Relaxed surfaces of Bi2In2Te5 (P-3m1)

Miller indices refer to the conventional cell with roughly a = 4.4 Å, c = 18.1 Å. A slab's termination, or an adsorbate's site, needn't be the most stable one. Unless it was free, the lattice is the bulk crystal's, which may come from another functional.

A (0001) slab (Bi2In2Te5), relaxed in r2SCAN+rVV10:
9
Lattice="4.3339 0 0 -2.1669 3.7532 0 0 0 29.4594" pbc="T T F"
Te 2.167 1.251 7.265
In 0 0 8.68
Te 0 2.502 10.824
Bi 2.167 1.251 12.669
Te 0 0 14.73
Bi 0 2.502 16.791
Te 2.167 1.251 18.635
In 0 0 20.779
Te 0 2.502 22.194
